Relaxed point defects in GaO3Zn3N (P3m1)

Each is one defect in a periodic cell, named by the atoms that it adds and removes. Nearby atoms may have rearranged, and its site needn't be the most stable one. Unless it was free, the lattice is the bulk crystal's, which may come from another functional.

N in place of one Ga atom (Ga8N10O27Zn27, charge +1, atomic moments summing to 0.8 μB), loosely relaxed in r2SCAN:
72
Lattice="9.6343 0 0 4.8171 8.3435 0 0 0 10.4616" pbc="T T T"
Ga 3.157 1.914 0.027
Ga 6.469 1.914 0.027
Ga 4.815 4.637 0.025
Ga 8.005 4.575 0.026
Ga 11.259 4.568 0.027
Ga 6.352 7.431 0.026
Ga 9.637 7.423 0.037
Ga 12.916 7.432 0.027
O 3.197 1.842 1.931
O 6.43 1.841 1.931
O 8.038 4.629 1.934
O 11.22 4.628 1.932
O 6.422 7.427 1.932
O 12.837 7.43 1.932
O 4.812 4.633 1.96
O 9.63 7.415 1.967
O 9.631 1.854 2.258
Zn 4.813 0.929 2.648
Zn 8.021 6.485 2.648
Zn 11.238 6.485 2.648
Zn 1.584 0.933 2.676
Zn 8.042 0.935 2.678
Zn 3.194 3.698 2.655
Zn 6.429 3.698 2.655
Zn 9.629 3.687 2.684
Zn 4.811 6.5 2.654
O 1.652 0.901 4.633
O 4.817 0.936 4.589
O 7.984 0.903 4.636
O 3.205 3.706 4.593
O 6.427 3.706 4.593
O 9.634 3.762 4.64
O 4.815 6.496 4.592
O 8.023 6.487 4.589
O 11.245 6.488 4.589
Zn 9.637 1.855 5.135
Zn 3.222 1.855 5.301
Zn 6.414 1.856 5.301
Zn 4.817 4.637 5.258
Zn 8.023 4.647 5.3
Zn 11.246 4.648 5.301
Zn 6.428 7.409 5.299
Zn 9.634 7.419 5.273
Zn 12.841 7.41 5.301
O 9.63 1.849 7.106
O 4.811 4.633 7.21
O 9.63 7.417 7.227
O 3.203 1.848 7.267
O 6.424 1.849 7.268
O 8.03 4.633 7.266
O 11.228 4.635 7.267
O 6.42 7.42 7.264
O 12.84 7.421 7.267
Zn 8.075 0.954 7.85
Zn 9.629 3.645 7.843
Zn 4.813 0.915 7.949
Zn 1.55 0.953 7.851
Zn 3.218 3.714 7.928
Zn 6.403 3.716 7.93
Zn 4.813 6.471 7.929
Zn 8.034 6.494 7.945
Zn 11.225 6.495 7.948
N 1.24 1.144 9.928
N 8.391 1.141 9.928
N 9.636 3.281 9.92
N 3.222 3.721 9.934
N 6.41 3.723 9.936
N 4.817 6.475 9.936
N 4.815 0.938 9.969
N 8.027 6.495 9.965
N 11.246 6.49 9.968
N 9.63 1.856 10.143

Zn in place of one O atom (Ga9N9O26Zn28, charge +2), loosely relaxed in r2SCAN:
72
Lattice="9.6343 0 0 4.8171 8.3435 0 0 0 10.4616" pbc="T T T"
Ga 9.635 1.852 0.012
Ga 4.818 4.615 0.022
Ga 6.427 7.389 0.028
Ga 12.843 7.387 0.029
Ga 3.242 1.87 0.06
Ga 6.394 1.87 0.068
O 9.631 1.851 1.943
O 8.023 4.629 1.921
O 11.239 4.628 1.921
O 9.63 7.404 1.925
O 3.224 1.854 1.973
O 6.405 1.854 1.981
O 4.815 4.626 1.951
O 6.427 7.394 1.956
O 12.837 7.393 1.957
Zn 1.608 0.914 2.594
Zn 4.812 0.894 2.649
Zn 8.021 0.912 2.599
Zn 3.205 3.714 2.638
Zn 6.423 3.715 2.64
Zn 9.63 3.717 2.586
Zn 4.815 6.473 2.635
Zn 8.043 6.471 2.627
Zn 11.217 6.471 2.624
O 1.607 0.931 4.549
O 9.632 3.756 4.543
O 4.819 0.914 4.585
O 8.034 0.929 4.554
O 3.211 3.713 4.575
O 6.429 3.713 4.577
O 4.82 6.502 4.589
O 8.057 6.481 4.574
O 11.212 6.481 4.571
Zn 9.64 1.948 5.116
Zn 3.219 1.859 5.22
Zn 6.421 1.858 5.22
Zn 4.82 4.632 5.237
Zn 11.255 4.638 5.243
Zn 6.472 7.396 5.17
Zn 12.801 7.391 5.165
Zn 8.015 4.64 5.257
Zn 9.636 7.425 5.285
Zn 9.628 0.414 6.898
O 3.268 1.877 7.174
O 6.367 1.878 7.174
O 4.82 4.608 7.185
O 8.027 4.621 7.206
O 11.244 4.617 7.196
O 9.635 7.406 7.234
O 12.906 7.448 7.193
O 6.356 7.455 7.194
Zn 4.816 0.918 7.949
Zn 3.226 3.715 7.942
Zn 6.41 3.713 7.945
Zn 8.028 6.476 7.933
Zn 11.239 6.468 7.931
Zn 9.637 3.826 7.95
Zn 4.817 6.33 8.026
Zn 1.929 0.967 8.122
Zn 7.693 0.956 8.13
N 4.819 0.925 9.946
N 3.214 3.7 9.938
N 6.422 3.699 9.943
N 9.635 3.688 9.911
N 8.025 6.485 9.924
N 11.245 6.483 9.923
N 1.623 0.921 10.013
N 8.012 0.919 10.019
N 4.819 6.476 9.975
Ga 8.023 4.63 10.45
Ga 11.247 4.628 10.45
Ga 9.635 7.409 10.45

Zn in place of one O atom (Ga9N9O26Zn28, charge +4), relaxed in r2SCAN:
72
Lattice="9.6343 0 0 4.8171 8.3435 0 0 0 10.4616" pbc="T T T"
Ga 4.817 4.626 0.041
Ga 3.241 1.891 0.075
Ga 6.395 1.89 0.078
Ga 9.635 1.875 0.05
Ga 6.415 7.399 0.074
Ga 12.853 7.398 0.076
O 11.28 4.645 1.909
O 7.983 4.65 1.911
O 9.632 7.436 1.896
O 6.425 1.847 2.01
O 3.213 1.85 2.005
O 4.816 4.618 1.976
O 6.419 7.388 2.01
O 12.847 7.389 2.015
O 9.633 1.868 2.063
Zn 9.63 3.847 2.492
Zn 1.653 0.883 2.604
Zn 7.986 0.884 2.613
Zn 8.077 6.481 2.58
Zn 11.186 6.477 2.577
Zn 4.817 0.908 2.656
Zn 3.211 3.713 2.654
Zn 6.418 3.712 2.654
Zn 4.818 6.442 2.66
Zn 9.653 2.038 4.5
O 9.63 3.859 4.488
O 8.146 6.415 4.527
O 11.12 6.413 4.523
O 4.829 0.919 4.602
O 3.201 3.68 4.599
O 6.44 3.672 4.6
O 8.147 0.842 4.734
O 1.525 0.852 4.701
O 4.824 6.494 4.65
Zn 6.593 7.218 5.109
Zn 12.684 7.187 5.107
Zn 3.23 1.839 5.272
Zn 6.429 1.835 5.279
Zn 4.824 4.569 5.283
Zn 8.009 4.606 5.284
Zn 11.259 4.601 5.283
Zn 9.637 7.434 5.294
Zn 9.616 0.147 6.176
O 12.961 7.53 7.146
O 6.273 7.556 7.14
O 3.189 1.872 7.213
O 6.449 1.872 7.22
O 4.816 4.636 7.22
O 8.008 4.672 7.224
O 11.246 4.664 7.222
O 9.626 7.451 7.237
Zn 8.021 6.522 7.939
Zn 11.23 6.516 7.939
Zn 4.815 0.98 7.959
Zn 3.223 3.718 7.967
Zn 6.401 3.718 7.976
Zn 9.625 4.069 8.072
Zn 4.802 6.376 8.057
Zn 1.955 0.817 8.173
Zn 7.672 0.802 8.18
N 8.011 6.518 9.918
N 11.257 6.515 9.92
N 1.61 0.935 10.049
N 4.819 0.955 9.952
N 3.222 3.711 9.951
N 6.415 3.712 9.959
N 9.634 3.723 9.978
N 4.818 6.492 10.005
N 8.027 0.934 10.052
Ga 9.634 7.44 10.429
Ga 7.99 4.659 10.454
Ga 11.28 4.655 10.451

Zn in place of one O atom (Ga9N9O26Zn28, charge -2), loosely relaxed in r2SCAN:
72
Lattice="9.6343 0 0 4.8171 8.3435 0 0 0 10.4616" pbc="T T T"
Ga 3.244 1.827 0.017
Ga 6.407 1.83 0.017
Ga 4.82 4.585 0.014
Ga 6.423 7.346 0.036
Ga 12.858 7.35 0.033
Ga 9.643 7.391 0.025
O 3.263 1.848 1.946
O 6.376 1.844 1.946
O 9.633 1.844 1.932
O 7.929 4.652 1.887
O 11.341 4.65 1.892
O 4.814 4.576 1.953
O 6.414 7.319 1.955
O 12.851 7.324 1.955
O 9.639 7.382 1.968
Zn 9.634 3.793 2.328
Zn 1.649 0.862 2.5
Zn 7.988 0.863 2.501
Zn 4.816 0.888 2.714
Zn 3.215 3.671 2.708
Zn 6.418 3.674 2.698
Zn 4.816 6.417 2.686
Zn 11.234 6.447 2.716
Zn 8.036 6.451 2.712
O 9.624 4.023 4.216
O 1.623 0.876 4.435
O 7.986 0.873 4.439
Zn 9.616 2.055 4.606
O 3.191 3.662 4.645
O 6.425 3.664 4.632
O 4.809 6.439 4.619
O 7.999 6.483 4.638
O 11.259 6.478 4.646
O 4.811 0.918 4.655
Zn 3.14 1.788 5.301
Zn 6.475 1.802 5.301
Zn 4.813 4.592 5.296
Zn 8.076 4.582 5.288
Zn 11.174 4.576 5.288
Zn 6.391 7.439 5.277
Zn 9.627 7.381 5.287
Zn 12.87 7.435 5.272
Zn 9.671 2.02 6.829
O 4.808 4.538 7.244
O 7.965 4.693 7.24
O 6.409 7.336 7.223
O 9.644 7.41 7.241
O 12.859 7.358 7.226
O 3.133 1.752 7.275
O 6.512 1.752 7.272
O 11.275 4.663 7.255
Zn 4.821 0.913 7.934
Zn 3.195 3.628 7.931
Zn 6.439 3.637 7.922
Zn 4.821 6.403 7.933
Zn 8.023 6.531 7.943
Zn 11.251 6.518 7.939
Zn 9.602 4.005 8.044
Zn 1.524 0.759 8.085
Zn 8.112 0.784 8.08
N 4.827 0.892 9.943
N 3.224 3.665 9.931
N 6.417 3.666 9.93
N 8.04 6.477 9.945
N 11.244 6.474 9.939
N 9.64 3.718 10.013
N 4.821 6.434 9.952
N 1.64 0.871 10.075
N 8.012 0.877 10.067
Ga 9.644 1.822 10.417
Ga 7.983 4.631 10.44
Ga 11.295 4.63 10.443

Zn in place of one O atom (Ga9N9O26Zn28, charge -4), loosely relaxed in r2SCAN:
72
Lattice="9.6343 0 0 4.8171 8.3435 0 0 0 10.4616" pbc="T T T"
Ga 9.56 1.938 0.011
Ga 6.433 7.508 0.003
Ga 4.829 4.73 0.069
O 12.585 7.056 1.819
O 6.392 1.873 1.909
O 3.44 1.993 1.905
O 8.142 4.572 1.913
O 11.226 4.576 1.866
O 9.589 7.408 1.92
O 6.567 7.479 1.913
O 4.902 4.806 1.991
Zn 9.713 1.103 2.183
Zn 9.774 3.387 2.501
Zn 4.858 0.899 2.631
Zn 6.473 3.735 2.585
Zn 3.283 3.844 2.593
Zn 8.008 6.405 2.629
Zn 4.781 6.862 2.636
Zn 11.042 6.325 2.681
Zn 7.655 0.573 2.785
Zn 2.066 1.148 3.09
O 6.412 3.728 4.541
O 9.619 3.672 4.51
O 4.83 0.928 4.58
O 3.244 3.751 4.559
O 8.043 6.448 4.579
O 11.192 6.441 4.609
O 4.828 6.499 4.598
O 7.885 0.871 4.767
O 1.859 0.867 5.047
Zn 9.681 1.727 5.024
Zn 8.06 4.581 5.221
Zn 11.203 4.557 5.224
Zn 6.381 1.928 5.308
Zn 4.845 4.669 5.261
Zn 6.447 7.323 5.343
Zn 12.827 7.34 5.286
Zn 9.607 7.426 5.265
Zn 3.384 1.986 5.429
O 9.618 1.848 7.069
O 6.372 1.919 7.245
O 8.005 4.647 7.172
O 11.255 4.628 7.17
O 4.821 4.678 7.216
O 9.602 7.449 7.207
O 12.829 7.381 7.226
O 6.416 7.396 7.294
O 3.257 1.938 7.352
Zn 8.022 0.944 7.807
Zn 9.622 3.672 7.81
Zn 1.579 0.968 7.851
Zn 8.028 6.473 7.943
Zn 11.196 6.48 7.875
Zn 4.829 0.929 7.974
Zn 3.226 3.797 7.984
Zn 6.413 3.759 7.958
Zn 4.801 6.511 7.975
N 7.97 0.945 9.785
N 9.623 3.771 9.784
N 1.598 1.003 9.873
N 8.014 6.514 9.932
N 11.195 6.515 9.854
N 4.799 0.949 9.958
N 3.233 3.783 9.973
N 6.407 3.756 9.964
N 4.816 6.564 9.959
Ga 6.426 1.876 10.432
Ga 8.05 4.656 10.445
Ga 11.214 4.673 10.404
Ga 9.619 7.435 10.439
Ga 12.798 7.461 10.432
Ga 3.196 1.907 10.454

Zn in place of one O atom (Ga9N9O26Zn28, charge +3, atomic moments summing to 0.7 μB), relaxed in r2SCAN:
72
Lattice="9.6343 0 0 4.8171 8.3435 0 0 0 10.4616" pbc="T T T"
Ga 9.632 1.861 0.017
Ga 4.816 4.616 0.027
Ga 8.008 4.641 0.005
Ga 11.259 4.639 0.005
Ga 6.421 7.389 0.043
Ga 3.24 1.88 0.063
Ga 6.394 1.88 0.072
Ga 12.848 7.387 0.05
O 8.013 4.637 1.93
O 11.251 4.634 1.93
O 9.63 7.412 1.92
O 6.415 1.849 1.989
O 3.221 1.852 1.979
O 9.629 1.858 1.971
O 4.815 4.616 1.955
O 6.424 7.39 1.97
O 12.841 7.392 1.979
Zn 1.623 0.905 2.578
Zn 4.814 0.898 2.649
Zn 8.011 0.903 2.603
Zn 3.209 3.712 2.645
Zn 6.42 3.713 2.645
Zn 9.63 3.754 2.565
Zn 4.817 6.455 2.635
Zn 8.053 6.477 2.623
Zn 11.206 6.475 2.618
O 9.634 3.79 4.538
O 1.607 0.9 4.573
O 4.827 0.909 4.587
O 8.061 0.894 4.604
O 3.209 3.702 4.585
O 6.435 3.7 4.584
O 4.826 6.477 4.596
O 8.08 6.465 4.569
O 11.192 6.464 4.565
Zn 9.657 1.958 4.848
Zn 6.493 7.339 5.134
Zn 12.786 7.318 5.133
Zn 3.236 1.852 5.224
Zn 6.42 1.852 5.223
Zn 4.825 4.603 5.26
Zn 8.009 4.634 5.264
Zn 11.266 4.631 5.258
Zn 9.639 7.424 5.291
Zn 9.614 0.37 6.706
O 3.227 1.873 7.177
O 6.398 1.874 7.176
O 4.817 4.612 7.203
O 8.015 4.646 7.213
O 11.246 4.642 7.208
O 9.63 7.425 7.239
O 6.326 7.499 7.167
O 12.926 7.484 7.173
Zn 4.81 0.945 7.946
Zn 8.03 6.493 7.942
Zn 11.23 6.489 7.94
Zn 3.218 3.711 7.952
Zn 6.408 3.71 7.956
Zn 9.63 3.97 8.019
Zn 4.815 6.335 8.039
Zn 1.958 0.883 8.147
Zn 7.647 0.873 8.155
N 4.818 0.936 9.944
N 3.213 3.705 9.943
N 6.421 3.704 9.948
N 9.634 3.706 9.944
N 8.02 6.496 9.925
N 11.25 6.494 9.925
N 1.615 0.924 10.022
N 8.016 0.921 10.024
N 4.817 6.48 9.982
Ga 9.635 7.42 10.45

Zn in place of one N atom (Ga9N8O27Zn28, charge +1), loosely relaxed in r2SCAN:
72
Lattice="9.6343 0 0 4.8171 8.3435 0 0 0 10.4616" pbc="T T T"
Ga 6.392 1.887 0.035
Ga 4.8 4.634 0.009
Ga 7.975 4.649 0.035
Ga 11.205 4.706 0.027
Ga 9.619 7.433 0.005
Ga 12.829 7.454 0.027
Ga 3.192 1.953 0.101
Ga 9.535 2.051 0.277
O 4.801 4.629 1.942
O 9.63 7.437 1.939
O 6.411 7.48 1.855
O 3.165 1.862 2.019
O 6.411 1.871 1.972
O 7.994 4.624 1.977
O 11.2 4.674 1.971
O 12.812 7.463 1.964
O 9.595 1.898 2.165
Zn 4.791 6.505 2.542
Zn 4.818 0.926 2.637
Zn 3.173 3.769 2.639
Zn 8.019 6.505 2.556
Zn 1.582 0.916 2.75
Zn 6.39 3.717 2.692
Zn 11.222 6.522 2.675
Zn 7.961 0.927 2.753
Zn 9.613 3.804 2.761
O 4.737 6.446 4.482
O 8.122 6.423 4.495
O 4.892 0.908 4.575
O 6.419 3.7 4.631
O 3.193 3.769 4.57
O 11.246 6.5 4.611
O 8.062 0.933 4.694
O 9.667 3.687 4.695
O 1.664 0.858 4.756
Zn 6.426 7.133 5.041
Zn 3.384 1.959 5.147
Zn 9.635 1.865 5.336
Zn 4.813 4.64 5.296
Zn 8.037 4.616 5.308
Zn 11.249 4.675 5.338
Zn 9.641 7.412 5.292
Zn 12.85 7.402 5.307
Zn 6.447 1.86 5.356
Zn 1.909 0.611 6.894
O 6.45 7.08 7
O 3.315 1.889 7.134
O 8.071 4.541 7.244
O 4.806 4.598 7.234
O 9.62 7.427 7.237
O 6.476 1.824 7.297
O 11.238 4.643 7.273
O 12.869 7.428 7.252
O 9.86 1.735 7.431
Zn 8.066 6.404 7.941
Zn 4.815 6.453 7.938
Zn 11.244 6.509 7.948
Zn 4.839 0.924 7.983
Zn 8.067 0.91 8.007
Zn 3.201 3.707 7.951
Zn 6.421 3.701 7.952
Zn 9.666 3.702 8.012
Zn 1.284 1.035 9.114
N 8.058 6.459 9.941
N 4.753 0.965 9.995
N 8.053 0.986 10.029
N 6.391 3.719 9.96
N 3.165 3.757 9.959
N 9.593 3.802 10.01
N 4.766 6.478 9.955
N 11.233 6.548 9.951
Ga 6.436 7.333 10.34

Zn in place of one N atom (Ga9N8O27Zn28, charge +3), loosely relaxed in r2SCAN:
72
Lattice="9.6343 0 0 4.8171 8.3435 0 0 0 10.4616" pbc="T T T"
Ga 3.282 1.895 0.022
Ga 6.395 1.866 0.018
Ga 4.815 4.602 0.019
Ga 8 4.619 0.045
Ga 11.214 4.648 0.024
Ga 9.634 7.384 0.023
Ga 12.804 7.39 0.058
Ga 9.44 1.978 0.196
Ga 6.432 7.193 0.186
O 3.163 1.823 1.939
O 6.426 1.847 1.943
O 4.817 4.638 1.944
O 9.613 7.381 1.949
O 8.012 4.624 1.98
O 11.202 4.627 1.95
O 6.41 7.427 2.047
O 12.832 7.406 1.979
O 9.636 1.836 2.054
Zn 4.829 0.888 2.578
Zn 3.188 3.732 2.579
Zn 7.975 0.891 2.704
Zn 6.405 3.694 2.665
Zn 9.616 3.743 2.711
Zn 4.764 6.458 2.701
Zn 8.051 6.455 2.711
Zn 11.22 6.472 2.664
Zn 1.61 0.927 2.775
O 4.919 0.874 4.513
O 3.218 3.823 4.514
O 8.046 0.905 4.635
O 6.421 3.706 4.604
O 4.806 6.513 4.633
O 8.026 6.481 4.649
O 11.227 6.481 4.596
O 9.628 3.707 4.65
O 1.674 0.961 4.761
Zn 3.519 2.032 5.048
Zn 6.451 1.861 5.292
Zn 9.554 1.892 5.27
Zn 8.014 4.625 5.333
Zn 4.838 4.656 5.292
Zn 11.241 4.651 5.298
Zn 6.414 7.315 5.275
Zn 9.648 7.408 5.298
Zn 12.807 7.393 5.302
Zn 1.929 1.101 6.792
O 3.51 2.026 7.055
O 6.489 1.871 7.233
O 11.241 4.61 7.241
O 4.866 4.683 7.233
O 9.615 7.427 7.241
O 12.834 7.407 7.247
O 8.052 4.647 7.275
O 9.783 1.756 7.386
O 6.412 7.584 7.383
Zn 4.896 0.922 7.937
Zn 7.983 0.888 7.945
Zn 3.248 3.777 7.939
Zn 4.764 6.469 7.949
Zn 11.215 6.472 7.94
Zn 6.438 3.716 7.951
Zn 9.647 3.719 7.982
Zn 8.047 6.492 7.984
Zn 1.003 0.596 8.928
N 4.8 0.895 9.943
N 3.178 3.709 9.944
N 11.229 6.481 9.946
N 8.026 0.901 9.967
N 6.411 3.699 9.956
N 9.613 3.715 9.987
N 4.796 6.495 9.971
N 8.024 6.468 9.988

Zn in place of one N atom (Ga9N8O27Zn28, charge +5), loosely relaxed in r2SCAN:
72
Lattice="9.6343 0 0 4.8171 8.3435 0 0 0 10.4616" pbc="T T T"
Ga 6.421 1.816 0.017
Ga 9.657 7.393 0.047
Ga 12.829 7.398 0.044
Ga 11.245 4.717 0.118
Ga 6.426 6.974 0.149
Ga 3.582 2.01 0.252
Ga 9.265 2.006 0.252
O 6.419 1.81 1.937
O 4.783 4.586 1.89
O 8.064 4.58 1.887
O 6.425 7.422 1.945
O 3.192 1.84 2.035
O 9.652 1.838 2.035
O 11.24 4.627 1.996
O 9.642 7.41 1.954
O 12.834 7.412 1.951
Zn 6.42 3.675 2.597
Zn 4.757 6.441 2.625
Zn 8.083 6.435 2.625
Zn 4.862 0.871 2.733
Zn 7.975 0.872 2.732
Zn 3.202 3.746 2.749
Zn 9.644 3.744 2.748
Zn 11.238 6.498 2.709
Zn 1.605 0.886 2.786
O 6.426 3.684 4.523
O 4.772 6.482 4.534
O 8.081 6.478 4.533
O 8.029 0.931 4.648
O 11.243 6.497 4.632
O 4.816 0.931 4.65
O 3.208 3.745 4.667
O 9.644 3.745 4.666
O 1.608 0.916 4.761
Zn 6.429 7.235 5.13
Zn 9.563 1.917 5.25
Zn 4.876 4.649 5.214
Zn 7.979 4.648 5.213
Zn 3.284 1.918 5.255
Zn 6.424 1.872 5.304
Zn 11.244 4.682 5.331
Zn 9.643 7.411 5.301
Zn 12.845 7.411 5.301
Zn 1.597 0.75 7.026
O 6.426 7.269 7.125
O 4.953 4.72 7.158
O 7.887 4.721 7.158
O 9.622 7.432 7.249
O 12.855 7.432 7.249
O 6.417 1.84 7.254
O 9.719 1.932 7.35
O 11.237 4.592 7.322
O 3.11 1.936 7.361
Zn 3.415 3.934 7.776
Zn 9.425 3.924 7.764
Zn 4.807 0.925 7.934
Zn 8.026 0.926 7.932
Zn 6.419 3.673 7.933
Zn 4.811 6.532 7.929
Zn 8.035 6.529 7.932
Zn 11.237 6.535 7.948
Zn 1.604 2.688 8.663
N 4.812 0.886 9.946
N 8.032 0.891 9.943
N 3.122 3.647 9.893
N 9.736 3.637 9.887
N 6.425 3.664 9.937
N 4.786 6.455 9.934
N 8.068 6.451 9.936
N 11.244 6.492 9.953
Ga 4.822 4.593 10.44
Ga 8.026 4.589 10.438

Zn in place of one N atom (Ga9N8O27Zn28, charge +2, atomic moments summing to 0.7 μB), loosely relaxed in r2SCAN:
72
Lattice="9.6343 0 0 4.8171 8.3435 0 0 0 10.4616" pbc="T T T"
Ga 6.389 1.887 0.033
Ga 4.802 4.64 0.007
Ga 7.972 4.661 0.032
Ga 11.208 4.685 0.036
Ga 9.63 7.423 0.007
Ga 12.819 7.44 0.029
Ga 3.261 1.932 0.088
Ga 9.433 2.052 0.285
O 4.801 4.633 1.936
O 9.629 7.431 1.938
O 6.408 7.479 1.899
O 3.164 1.851 1.996
O 6.414 1.868 1.969
O 8.003 4.624 1.97
O 11.202 4.658 1.972
O 12.813 7.455 1.961
O 9.596 1.887 2.147
Zn 4.821 0.918 2.635
Zn 3.181 3.759 2.634
Zn 4.779 6.497 2.563
Zn 8.029 6.497 2.572
Zn 6.392 3.719 2.678
Zn 11.22 6.51 2.669
Zn 1.586 0.926 2.76
Zn 7.956 0.913 2.759
Zn 9.615 3.797 2.764
O 8.11 6.427 4.511
O 4.745 6.452 4.501
O 4.894 0.905 4.571
O 6.422 3.706 4.617
O 3.199 3.771 4.564
O 11.244 6.495 4.603
O 8.064 0.929 4.693
O 9.665 3.684 4.694
O 1.669 0.875 4.757
Zn 3.406 1.971 5.148
Zn 6.425 7.146 5.061
Zn 6.45 1.867 5.339
Zn 9.627 1.866 5.333
Zn 4.818 4.639 5.294
Zn 8.036 4.615 5.308
Zn 11.251 4.673 5.329
Zn 9.645 7.409 5.289
Zn 12.842 7.398 5.306
Zn 1.917 0.663 6.864
O 6.446 7.154 7.045
O 3.33 1.894 7.143
O 4.811 4.608 7.233
O 8.067 4.554 7.246
O 9.62 7.42 7.233
O 12.861 7.419 7.249
O 6.485 1.836 7.278
O 11.237 4.631 7.267
O 9.862 1.723 7.446
Zn 3.206 3.715 7.95
Zn 8.065 6.412 7.941
Zn 4.807 6.457 7.935
Zn 11.24 6.497 7.948
Zn 4.867 0.916 7.959
Zn 8.046 0.895 7.995
Zn 6.421 3.703 7.951
Zn 9.662 3.711 8.005
Zn 1.249 1.094 9.114
N 4.778 6.499 9.949
N 8.044 6.482 9.943
N 4.783 0.944 9.969
N 8.029 0.966 10.014
N 3.168 3.734 9.961
N 6.392 3.721 9.958
N 9.591 3.784 10.008
N 11.233 6.522 9.952
Ga 6.431 7.329 10.422

Zn in place of one N atom (Ga9N8O27Zn28, charge +4, atomic moments summing to 0.6 μB), loosely relaxed in r2SCAN:
72
Lattice="9.6343 0 0 4.8171 8.3435 0 0 0 10.4616" pbc="T T T"
Ga 6.42 1.85 0.026
Ga 9.656 7.413 0.031
Ga 12.825 7.419 0.03
Ga 11.242 4.718 0.09
Ga 6.421 7.109 0.105
Ga 3.44 1.937 0.208
Ga 9.398 1.938 0.213
O 4.795 4.599 1.901
O 8.051 4.595 1.9
O 6.424 7.435 1.95
O 9.64 7.429 1.946
O 12.836 7.432 1.944
O 3.191 1.846 2.043
O 6.418 1.84 1.951
O 9.653 1.845 2.045
O 11.239 4.648 1.984
Zn 6.42 3.697 2.633
Zn 8.078 6.449 2.602
Zn 4.762 6.453 2.602
Zn 4.855 0.896 2.716
Zn 7.981 0.9 2.717
Zn 9.642 3.749 2.716
Zn 3.203 3.75 2.714
Zn 11.238 6.516 2.686
Zn 1.605 0.899 2.791
O 4.759 6.467 4.522
O 8.094 6.461 4.522
O 4.814 0.942 4.642
O 8.036 0.945 4.642
O 3.197 3.739 4.638
O 6.425 3.702 4.561
O 9.655 3.737 4.639
O 11.242 6.528 4.609
O 1.61 0.894 4.771
Zn 6.428 7.203 5.1
Zn 4.845 4.639 5.24
Zn 8.008 4.636 5.241
Zn 3.281 1.927 5.265
Zn 6.425 1.873 5.305
Zn 9.573 1.924 5.266
Zn 11.244 4.703 5.292
Zn 9.638 7.422 5.297
Zn 12.848 7.424 5.295
Zn 1.609 0.686 7.009
O 6.426 7.197 7.099
O 4.876 4.66 7.188
O 7.964 4.66 7.188
O 9.608 7.451 7.244
O 12.868 7.453 7.242
O 6.422 1.844 7.252
O 3.098 1.906 7.346
O 11.237 4.681 7.257
O 9.75 1.904 7.351
Zn 3.293 3.897 7.838
Zn 9.546 3.895 7.839
Zn 4.809 0.941 7.944
Zn 8.035 0.942 7.942
Zn 6.419 3.687 7.932
Zn 4.793 6.492 7.928
Zn 8.05 6.488 7.933
Zn 11.238 6.566 7.94
Zn 1.606 2.349 8.859
N 3.138 3.678 9.909
N 6.424 3.688 9.937
N 9.714 3.672 9.908
N 4.786 6.477 9.936
N 8.059 6.473 9.94
N 11.243 6.507 9.946
N 4.814 0.912 9.955
N 8.027 0.919 9.953
Ga 4.826 4.605 10.446
Ga 8.02 4.601 10.447

Zn in place of one Ga atom (Ga8N9O27Zn28, charge -1), loosely relaxed in r2SCAN:
72
Lattice="9.6343 0 0 4.8171 8.3435 0 0 0 10.4616" pbc="T T T"
Ga 4.822 4.635 -0.001
O 9.631 7.415 1.949
O 3.217 1.853 1.953
O 6.412 1.853 1.953
O 9.632 1.852 2.041
O 4.814 4.633 1.954
O 8.021 4.638 1.953
O 11.242 4.639 1.953
O 6.422 7.407 1.953
O 12.84 7.407 1.953
Zn 1.592 0.93 2.622
Zn 4.813 0.924 2.637
Zn 8.036 0.931 2.619
Zn 3.204 3.703 2.634
Zn 6.424 3.703 2.634
Zn 9.631 3.694 2.621
Zn 4.813 6.492 2.635
Zn 8.024 6.486 2.635
Zn 11.236 6.487 2.636
O 1.621 0.921 4.583
O 4.819 0.926 4.585
O 8.017 0.921 4.582
O 3.215 3.711 4.582
O 6.422 3.711 4.583
O 9.636 3.725 4.582
O 4.819 6.488 4.583
O 8.031 6.492 4.583
O 11.239 6.492 4.584
Zn 9.637 1.857 5.239
Zn 3.214 1.856 5.28
Zn 6.427 1.856 5.279
Zn 4.819 4.637 5.284
Zn 8.032 4.637 5.279
Zn 11.242 4.638 5.279
Zn 6.426 7.42 5.28
Zn 9.636 7.418 5.284
Zn 12.848 7.421 5.279
O 3.215 1.859 7.217
O 6.415 1.858 7.216
O 9.632 1.854 7.183
O 4.816 4.636 7.225
O 8.02 4.637 7.215
O 11.245 4.637 7.215
O 6.419 7.41 7.216
O 9.632 7.417 7.224
O 12.845 7.41 7.215
Zn 4.814 0.929 7.948
Zn 8.035 0.931 7.949
Zn 3.207 3.706 7.948
Zn 6.423 3.705 7.947
Zn 9.632 3.697 7.949
Zn 4.814 6.492 7.948
Zn 8.023 6.487 7.947
Zn 11.24 6.487 7.946
Zn 1.592 0.933 7.95
N 1.668 0.896 9.922
N 7.971 0.897 9.922
N 9.636 3.781 9.92
N 8.029 6.494 9.948
N 11.243 6.491 9.948
N 4.816 0.928 9.951
N 3.216 3.715 9.954
N 6.426 3.71 9.953
N 4.817 6.487 9.954
Zn 9.637 1.859 10.424
Ga 3.206 1.849 10.452
Ga 6.429 1.846 10.452
Ga 8.042 4.638 10.452
Ga 11.229 4.637 10.453
Ga 6.426 7.429 10.451
Ga 9.636 7.416 10.451
Ga 12.841 7.43 10.452
